Relaxed surfaces of La7Mo7O30 (R-3)

Miller indices refer to the conventional cell with roughly a = 17.3 Å, c = 6.9 Å. A slab's termination, or an adsorbate's site, needn't be the most stable one. Unless it was free, the lattice is the bulk crystal's, which may come from another functional.

A (11-20) slab with H added as an adsorbate (HLa7Mo7O30, net moment 4 μB), relaxed in r2SCAN+U with the first 11 atoms held:
45
Lattice="6.8727 0 0 2.2909 9.8619 0 0 0 24.7878" pbc="T T F"
O 7.017 0.65 6.682
O 7.174 8.68 7.023
Mo 5.76 0.098 7.807
La 2.307 0.185 7.766
O 4.452 1.408 7.778
O 2.029 2.924 8.026
O 2.14 6.367 8.175
O 4.723 7.671 8.161
O 2.621 9.036 8.771
O 6.575 1.722 9.25
La 6.791 6.928 9.291
Mo 3.353 7.031 9.238
O 6.828 4.33 9.293
Mo 1.114 2.965 9.504
O 7.035 9.326 9.627
La 4.578 3.127 9.652
O 4.334 5.641 9.787
O 2.123 1.065 9.893
O 2.404 3.611 10.631
O 2.127 7.261 10.654
O 4.626 8.217 10.763
Mo 3.423 0.005 11.147
La 0.014 0.043 11.166
O 4.635 1.597 11.429
O 6.659 6.261 11.543
O 7.121 2.612 11.664
O 4.81 4.131 12.283
O 6.988 8.808 12.422
O 2.228 0.539 12.607
Mo 8.109 6.949 12.571
La 4.648 6.756 12.749
Mo 5.823 2.838 13.032
La 2.356 3.129 13.045
O 2.471 5.553 13.096
O 2.701 8.333 13.051
O 6.485 0.901 13.492
O 4.399 2.265 14.104
O 6.942 3.639 14.105
O 6.877 6.883 14.256
Mo 3.291 9.704 14.49
La 6.737 9.727 14.496
O 4.655 8.489 14.678
H 7.126 6.192 14.879
O 1.883 1.252 15.073
O 8.915 9.285 15.661

A (11-20) slab with H added as an adsorbate (HLa7Mo7O30, net moment 2 μB), relaxed in r2SCAN+U with the first 11 atoms held:
45
Lattice="6.8727 0 0 2.2909 9.8619 0 0 0 24.7878" pbc="T T F"
O 7.017 0.65 6.682
O 7.174 8.68 7.023
Mo 5.76 0.098 7.807
La 2.307 0.185 7.766
O 4.452 1.408 7.778
O 2.029 2.924 8.026
O 2.14 6.367 8.175
O 4.723 7.671 8.161
O 2.621 9.036 8.771
O 6.575 1.722 9.25
La 6.791 6.928 9.291
O 6.834 4.329 9.334
Mo 3.349 7.023 9.259
Mo 1.121 2.951 9.507
La 4.582 3.106 9.641
O 7.057 9.327 9.594
O 4.332 5.624 9.807
O 2.107 1.079 9.906
O 2.411 3.619 10.633
O 2.047 7.26 10.618
O 4.539 8.128 10.782
La 6.834 0.004 11.14
Mo 5.72 9.853 11.135
O 4.627 1.707 11.488
O 7.121 2.574 11.684
O 6.774 6.234 11.656
O 4.842 4.196 12.446
O 7.04 8.758 12.359
O 2.132 0.532 12.726
La 4.614 6.774 12.694
Mo 8.062 6.917 12.765
La 2.384 3.02 12.963
O 2.366 5.543 12.969
O 2.589 8.164 13.011
Mo 5.812 2.8 13.057
O 6.46 0.823 13.562
O 4.384 2.207 14.12
O 7.018 3.486 14.126
O 7.191 6.947 14.272
Mo 3.464 9.828 14.397
O 4.738 8.351 14.501
La 6.757 9.641 14.511
O 2.059 1.071 15.378
O 8.908 9.079 15.665
H 2.246 8.209 16.017

A (11-20) slab (La7Mo7O30, net moment 3 μB), relaxed in r2SCAN+U with the first 11 atoms held:
44
Lattice="6.8727 0 0 2.2909 9.8619 0 0 0 24.7878" pbc="T T F"
O 7.017 0.65 6.682
O 7.174 8.68 7.023
Mo 5.76 0.098 7.807
La 2.307 0.185 7.766
O 4.452 1.408 7.778
O 2.029 2.924 8.026
O 2.14 6.367 8.175
O 4.723 7.671 8.161
O 2.621 9.036 8.771
O 6.575 1.722 9.25
La 6.791 6.928 9.291
Mo 3.343 7.029 9.249
O 6.829 4.328 9.304
Mo 1.116 2.959 9.507
La 4.579 3.133 9.633
O 7.023 9.338 9.619
O 4.344 5.653 9.825
O 2.122 1.065 9.893
O 2.411 3.605 10.633
O 2.117 7.294 10.631
O 4.633 8.23 10.775
Mo 3.431 0.014 11.144
La 0.014 0.004 11.15
O 4.631 1.62 11.425
O 6.734 6.305 11.561
O 7.119 2.601 11.657
O 4.822 4.146 12.333
O 7.058 8.871 12.374
O 2.202 0.544 12.61
La 4.668 6.708 12.719
Mo 8.057 6.955 12.768
Mo 5.824 2.813 13.02
La 2.358 3.122 13.036
O 2.672 8.2 13.012
O 2.448 5.541 13.068
O 6.543 0.848 13.492
O 4.415 2.196 14.077
O 6.963 3.549 14.11
O 6.909 6.884 14.134
Mo 3.348 9.729 14.476
La 6.792 9.665 14.5
O 4.686 8.471 14.566
O 1.942 1.202 15.167
O 8.98 9.226 15.623
